Relaxed structures: Fm-3m NiO(100) on F-43m AlAs(100)

2 cells of NiO(100) on 2 of AlAs(100), with [011] along [001]; the film is strained by −3.3% and −3.5% in the plane and +2.0% along its normal. The learned potential PET-MAD placed the film on the substrate, for up to three pairs of terminations. DFT then relaxed up to 6 Å on each side of the interface, with the rest of the substrate held and the rest of the film rigid, and the same atoms of each slab alone.

The interface (14 Al, 14 As, 36 Ni and 36 O atoms), relaxed in r2SCAN+rVV10:
100
Lattice="4.0073 4.0073 0 -4.0073 4.0073 0 0 0 50.4" pbc="T T F"
As -2.002 3.728 6.566
As 2.004 4.293 6.568
Al 2.007 2.007 6.744
Al -4.006 4.005 8.037
Al 0 4.005 8.038
As 0.015 2 9.488
As -0.015 6.009 9.487
Al -2.004 2.004 10.9
Al 2.004 2.004 10.9
As -2.004 4.007 12.317
As 2.004 4.007 12.317
Al 0 0 13.734
Al 0 4.007 13.734
As 0 2.004 15.151
As 0 6.011 15.151
Al -2.004 2.004 16.567
Al 2.004 2.004 16.567
As -2.004 4.007 17.984
As 2.004 4.007 17.984
Al 0 0.001 19.433
Al 0 4.008 19.416
As 0 2.019 20.862
As 0 5.998 20.862
Al -2.003 2.008 22.313
Al 2.004 2.005 22.311
As -2.257 4.012 23.773
As 2.256 4.01 23.77
Al 0 4.011 24.435
O 0.004 4.019 26.228
Ni -2.077 4.024 26.416
Ni 2.085 4.019 26.404
O -1.997 2.016 26.698
Ni 0.011 1.986 26.73
O 2.01 2.017 26.7
Ni 0.006 6.051 26.721
O 0.002 0.012 26.819
Ni 0.004 0.01 28.816
Ni -2.005 2.011 28.758
O -0.002 2.04 28.786
Ni 2.005 2.012 28.761
O -1.979 4.016 28.802
O 1.984 4.015 28.804
O -0.002 5.997 28.782
Ni 0.004 4.013 28.852
O -0.007 0.018 30.924
O -2.01 2.021 30.925
Ni -0.006 2.02 30.924
O 1.997 2.021 30.926
Ni -2.012 4.024 30.911
O -0.008 4.026 30.931
Ni 1.998 4.025 30.909
Ni -0.006 6.03 30.925
Ni -0.013 0.025 33.041
Ni -2.017 2.029 33.041
O -0.013 2.029 33.041
Ni 1.991 2.029 33.041
O -2.017 4.032 33.041
Ni -0.013 4.032 33.041
O 1.991 4.032 33.041
O -0.013 6.036 33.041
O -0.016 0.028 35.158
O -2.02 2.032 35.158
Ni -0.016 2.032 35.158
O 1.987 2.032 35.158
Ni -2.02 4.036 35.158
O -0.016 4.036 35.158
Ni 1.987 4.036 35.158
Ni -0.016 6.039 35.158
Ni -0.02 0.032 37.275
Ni -2.023 2.036 37.275
O -0.02 2.036 37.275
Ni 1.984 2.036 37.275
O -2.023 4.039 37.275
Ni -0.02 4.039 37.275
O 1.984 4.039 37.275
O -0.02 6.043 37.275
O -0.02 0.031 39.405
O -2.024 2.035 39.406
Ni -0.02 2.034 39.427
O 1.984 2.034 39.405
Ni -2.024 4.038 39.426
O -0.021 4.038 39.406
Ni 1.984 4.038 39.427
Ni -0.02 6.042 39.426
O -0.021 2.033 41.55
O -2.025 4.037 41.548
O 1.983 4.037 41.55
O -0.021 6.04 41.548
Ni -0.021 0.029 41.57
Ni -2.024 2.033 41.57
Ni 1.983 2.033 41.57
Ni -0.021 4.037 41.57
O -0.021 0.029 43.72
O -2.024 2.032 43.72
Ni -0.02 2.032 43.714
O 1.983 2.032 43.72
Ni -2.024 4.036 43.713
O -0.021 4.036 43.72
Ni 1.983 4.036 43.714
Ni -0.02 6.039 43.713

The strained slab of Fm-3m NiO(100) alone (36 Ni and 36 O atoms), relaxed in r2SCAN+rVV10:
72
Lattice="4.0073 4.0073 0 -4.0073 4.0073 0 0 0 30.24" pbc="T T F"
O -1.996 2.01 6.632
Ni 0.01 2.008 6.644
O -4 4.014 6.632
Ni -1.994 4.012 6.644
O 0.008 4.014 6.632
Ni 2.013 4.012 6.644
O -1.996 6.018 6.632
Ni 0.01 6.016 6.644
Ni 0 0.015 8.727
Ni -2.004 2.019 8.727
O -0.001 2.02 8.742
Ni 2.003 2.019 8.727
O -2.005 4.023 8.742
Ni 0 4.023 8.727
O 2.003 4.023 8.742
O -0.001 6.027 8.742
O 0.001 0.016 10.874
O -2.003 2.02 10.874
Ni 0 2.02 10.868
O 2.004 2.02 10.874
Ni -2.003 4.024 10.868
O 0 4.024 10.874
Ni 2.004 4.024 10.868
Ni 0 6.027 10.868
Ni 0.002 0.017 13.005
Ni -2.002 2.021 13.005
O 0.001 2.021 13.005
Ni 2.005 2.021 13.005
O -2.002 4.024 13.005
Ni 0.001 4.024 13.005
O 2.005 4.024 13.005
O 0.001 6.028 13.005
O -0.002 0.02 15.121
O -2.006 2.024 15.121
Ni -0.002 2.024 15.121
O 2.002 2.024 15.121
Ni -2.006 4.028 15.121
O -0.002 4.028 15.121
Ni 2.002 4.028 15.121
Ni -0.002 6.031 15.121
Ni -0.006 0.024 17.238
Ni -2.009 2.027 17.238
O -0.006 2.027 17.238
Ni 1.998 2.027 17.238
O -2.009 4.031 17.238
Ni -0.005 4.031 17.238
O 1.998 4.031 17.238
O -0.005 6.035 17.238
O -0.006 0.023 19.369
O -2.01 2.026 19.369
Ni -0.006 2.026 19.39
O 1.998 2.026 19.369
Ni -2.009 4.03 19.39
O -0.006 4.03 19.369
Ni 1.998 4.03 19.39
Ni -0.006 6.034 19.39
Ni -0.006 0.021 21.533
Ni -2.01 2.025 21.533
O -0.006 2.025 21.513
Ni 1.997 2.025 21.533
O -2.01 4.029 21.512
Ni -0.007 4.029 21.533
O 1.997 4.029 21.513
O -0.007 6.032 21.512
O -0.006 0.021 23.683
O -2.01 2.024 23.683
Ni -0.006 2.024 23.677
O 1.997 2.024 23.683
Ni -2.01 4.028 23.676
O -0.006 4.028 23.683
Ni 1.997 4.028 23.677
Ni -0.006 6.031 23.676

The interface (14 Al, 14 As, 36 Ni and 36 O atoms), relaxed in r2SCAN+rVV10:
100
Lattice="4.0073 4.0073 0 -4.0073 4.0073 0 0 0 53.76" pbc="T T F"
As -2.001 3.984 6.659
Al -3.483 4.006 8.452
Al -0.526 4.009 8.456
As 0.004 2.005 9.768
As 0 6.012 9.771
Al 2.004 2.027 11.199
Al 2.005 5.987 11.197
As -2.004 4.007 12.608
As 2.004 4.007 12.608
Al 0 0 14.025
Al 0 4.007 14.025
As 0 2.004 15.442
As 0 6.011 15.442
Al -2.004 2.004 16.859
Al 2.004 2.004 16.859
As -2.004 4.007 18.276
As 2.004 4.007 18.276
Al 0 0 19.692
Al 0 4.007 19.692
As 0.009 2.002 21.149
As -0.003 6.01 21.121
Al -1.977 6.007 22.59
Al 1.984 6.006 22.562
As -2.013 3.987 24.032
As 1.989 4.017 24.036
Al -0.007 0.544 25.355
Al -0.011 3.445 25.364
As 0.307 1.989 27.183
Ni -0.242 1.9 29.761
Ni -2.237 3.898 29.943
Ni 1.773 3.896 29.942
O 3.773 3.894 29.946
Ni -0.235 5.902 29.932
O 1.759 5.904 29.939
O 1.774 1.895 29.983
O -0.236 3.909 29.95
O -0.247 1.907 32.026
Ni 1.75 1.906 32.028
O -2.251 3.909 32.037
Ni -0.246 3.903 32.015
O 1.756 3.913 32.036
Ni 3.761 3.917 32.018
O -0.247 5.915 32.034
Ni 1.764 5.913 32.012
Ni -0.254 1.913 34.145
Ni -0.252 5.92 34.149
O 1.751 1.912 34.155
Ni -2.256 3.915 34.151
O -0.252 3.916 34.156
Ni 1.751 3.917 34.152
O 3.755 3.916 34.155
O 1.751 5.919 34.156
O -0.259 1.919 36.272
Ni 1.745 1.919 36.272
O -2.263 3.922 36.272
Ni -0.259 3.923 36.272
O 1.744 3.922 36.272
Ni 3.748 3.922 36.272
O -0.259 5.926 36.272
Ni 1.744 5.926 36.272
Ni -0.263 1.922 38.389
O 1.741 1.922 38.389
Ni -2.266 3.926 38.389
O -0.263 3.926 38.389
Ni 1.741 3.926 38.389
O 3.745 3.926 38.389
Ni -0.263 5.93 38.389
O 1.741 5.93 38.389
O -0.266 1.926 40.505
Ni 1.738 1.926 40.505
O -2.27 3.929 40.505
Ni -0.266 3.929 40.505
O 1.738 3.93 40.505
Ni 3.741 3.929 40.505
O -0.266 5.933 40.505
Ni 1.738 5.933 40.505
O 1.737 1.925 42.636
O -0.267 3.929 42.636
O 3.741 3.928 42.636
O 1.737 5.932 42.636
Ni -0.266 1.924 42.657
Ni -2.27 3.928 42.657
Ni 1.737 3.928 42.657
Ni -0.266 5.932 42.657
O -0.267 1.924 44.781
Ni 1.736 1.923 44.801
O -2.271 3.927 44.779
Ni -0.267 3.927 44.801
O 1.736 3.927 44.781
Ni 3.74 3.927 44.801
O -0.267 5.931 44.779
Ni 1.736 5.931 44.801
Ni -0.267 1.922 46.945
Ni -2.27 3.926 46.944
Ni 1.737 3.926 46.945
Ni -0.267 5.93 46.944
O 1.737 1.923 46.951
O -0.267 3.926 46.951
O 3.741 3.926 46.951
O 1.737 5.93 46.951
